Relaxed point defects in HgGa2S4 (I-4)

Each is one defect in a periodic cell, named by the atoms that it adds and removes. Nearby atoms may have rearranged, and its site needn't be the most stable one. Unless it was free, the lattice is the bulk crystal's, which may come from another functional.

One interstitial H atom (Ga16HHg8S32, charge +1), loosely relaxed in r2SCAN:
57
Lattice="-11.1759 0 0 0 -11.1759 0 -5.588 -5.588 10.2591" pbc="T T T"
Ga -2.793 -8.405 0.037
Ga -8.344 -2.827 0.028
Ga -2.823 -2.834 0.024
S -9.839 -9.549 1.202
S -4.065 -9.676 1.437
S -7.075 -7.098 1.42
S -1.495 -7.101 1.399
S -9.652 -4.076 1.419
S -4.088 -4.1 1.428
S -1.541 -1.551 1.437
S -7.079 -1.53 1.41
H -8.993 -10.182 2.089
Ga -5.57 -8.387 2.57
Ga -11.16 -2.803 2.571
Ga -5.587 -2.813 2.579
Ga -11.257 -8.312 2.686
S -4.326 -12.459 3.72
S -9.908 -12.435 3.717
S -6.864 -9.883 3.733
S -9.884 -6.868 3.745
S -4.321 -6.866 3.731
S -12.43 -4.306 3.73
S -6.858 -4.317 3.739
S -12.448 -9.902 3.757
Ga -5.596 -11.201 5.139
Hg -2.822 -8.368 5.134
Ga -11.168 -5.579 5.149
Hg -8.372 -2.783 5.092
Hg -2.799 -2.795 5.09
Ga -11.169 -11.187 5.167
Hg -8.377 -8.392 5.168
Ga -5.585 -5.592 5.151
S -12.46 -12.469 6.54
S -6.864 -12.471 6.546
S -4.314 -9.911 6.529
S -12.438 -6.872 6.536
S -9.886 -4.294 6.529
S -4.289 -4.314 6.54
S -9.879 -9.92 6.56
S -6.869 -6.86 6.558
Ga -13.965 -11.173 7.666
Ga -8.367 -11.199 7.705
Ga -13.935 -5.57 7.662
Ga -8.401 -5.58 7.674
S -15.225 -12.685 8.849
S -12.693 -9.674 8.844
S -15.154 -7.137 8.82
S -12.647 -15.269 8.852
S -7.11 -15.264 8.862
S -9.631 -12.714 8.868
S -7.119 -9.668 8.868
S -9.64 -7.111 8.854
Hg -5.79 -5.922 9.97
Ga -13.84 -13.886 10.183
Hg -16.744 -11.154 10.232
Hg -11.151 -11.171 10.205
Hg -11.133 -5.618 10.255

One interstitial H atom (Ga16HHg8S32, charge -1), loosely relaxed in r2SCAN:
57
Lattice="-11.1759 0 0 0 -11.1759 0 -5.588 -5.588 10.2591" pbc="T T T"
Ga -8.332 -8.38 0.023
Ga -8.392 -2.777 0.039
Ga -2.49 -2.961 0.248
H -1.371 -3.89 1.193
S -1.457 -7.075 1.334
S -9.636 -9.615 1.431
S -4.077 -9.631 1.367
S -7.059 -7.084 1.396
S -9.669 -4.087 1.372
S -7.087 -1.482 1.396
S -4.133 -4.07 1.461
S -1.564 -1.23 1.475
Ga -11.461 -2.955 2.32
Ga -5.559 -8.369 2.546
Ga -11.163 -8.325 2.546
Ga -5.616 -2.773 2.567
S -10.058 -12.58 3.629
S -4.33 -12.442 3.729
S -6.835 -9.868 3.718
S -12.433 -9.83 3.715
S -4.304 -6.853 3.721
S -9.924 -6.816 3.747
S -6.867 -4.283 3.747
S -12.515 -4.356 3.857
Ga -11.162 -11.204 5.046
Hg -8.51 -2.774 5.019
Hg -2.809 -13.935 5.144
Ga -5.597 -11.172 5.135
Hg -8.387 -8.354 5.082
Hg -13.955 -8.347 5.119
Ga -5.581 -5.571 5.127
Ga -11.181 -5.579 5.218
S -6.907 -12.476 6.47
S -12.441 -12.417 6.518
S -9.884 -9.932 6.456
S -4.281 -9.911 6.523
S -6.843 -6.867 6.511
S -12.449 -6.884 6.609
S -9.843 -4.357 6.591
S -4.296 -4.328 6.555
Ga -8.376 -11.176 7.635
Ga -13.94 -11.164 7.682
Ga -13.965 -5.588 7.721
Ga -8.342 -5.644 7.74
S -7.076 -9.641 8.684
S -7.098 -15.21 8.817
S -15.171 -12.726 8.816
S -9.642 -12.655 8.842
S -12.67 -15.277 8.885
S -12.716 -9.63 8.854
S -9.474 -7.206 8.937
S -15.248 -7.078 8.885
Hg -5.557 -11.147 10.053
Hg -11.065 -5.701 10.127
Hg -16.75 -16.694 10.245
Ga -8.364 -13.95 10.245
Hg -11.154 -11.117 10.212

One interstitial H atom (Ga16HHg8S32, atomic moments summing to 0.7 μB), loosely relaxed in r2SCAN:
57
Lattice="-11.1759 0 0 0 -11.1759 0 -5.588 -5.588 10.2591" pbc="T T T"
Ga -8.331 -2.728 0.019
Ga -8.424 -8.348 0.05
Hg -11.191 -5.524 0.101
H -1.07 -4.665 1.147
S -9.662 -9.689 1.418
S -4.11 -9.678 1.385
S -7.084 -7.091 1.407
S -4.055 -4.043 1.354
S -7.04 -1.453 1.391
S -1.47 -1.53 1.358
S -1.55 -7.261 1.452
S -9.514 -3.985 1.493
Ga -5.54 -2.754 2.521
Ga -11.188 -8.467 2.596
Ga -5.578 -8.372 2.551
Ga -11.127 -2.758 2.552
S -4.292 -12.418 3.706
S -6.847 -9.879 3.72
S -9.937 -6.892 3.702
S -4.312 -6.843 3.698
S -12.417 -4.262 3.721
S -6.81 -4.267 3.687
S -9.929 -12.411 3.765
S -12.481 -9.943 3.766
Hg -2.793 -13.944 5.089
Ga -5.581 -11.166 5.127
Hg -8.403 -8.394 5.095
Hg -2.799 -8.354 5.093
Ga -11.17 -5.584 5.118
Ga -5.577 -5.565 5.108
Hg -8.36 -2.776 5.053
Ga -11.219 -11.19 5.201
S -6.864 -12.444 6.517
S -9.9 -9.908 6.545
S -4.31 -9.877 6.527
S -12.467 -6.831 6.527
S -6.874 -6.845 6.487
S -9.867 -4.306 6.489
S -4.299 -4.294 6.516
S -12.511 -12.451 6.606
Ga -8.365 -11.167 7.676
Ga -14.004 -11.123 7.725
Ga -13.975 -5.558 7.681
Ga -8.373 -5.581 7.651
S -7.108 -9.578 8.717
S -12.759 -15.175 8.84
S -7.113 -15.235 8.809
S -12.695 -9.619 8.847
S -15.216 -7.085 8.848
S -9.656 -7.064 8.818
S -9.628 -12.673 8.855
S -15.313 -12.57 8.964
Ga -8.4 -14.02 10.247
Hg -11.179 -11.164 10.203
Ga -8.361 -8.366 10.197
Hg -5.597 -5.567 10.188
Hg -11.195 -5.534 10.152
